Relaxed surfaces of GeSe (R-3m)

Miller indices refer to the conventional cell with roughly a = 3.8 Å, c = 23.6 Å. A slab's termination, or an adsorbate's site, needn't be the most stable one. Unless it was free, the lattice is the bulk crystal's, which may come from another functional.

A (0001) slab (4 Ge and 4 Se atoms), relaxed in r2SCAN+rVV10:
8
Lattice="3.7502 0 0 -1.8751 3.2477 0 0 0 26.3442" pbc="T T F"
Se 0 0 6.942
Ge 1.875 1.083 8.279
Ge 0 2.165 10.224
Se 0 0 11.564
Se 0 2.165 14.78
Ge 0 0 16.12
Ge 1.875 1.083 18.065
Se 0 2.165 19.403
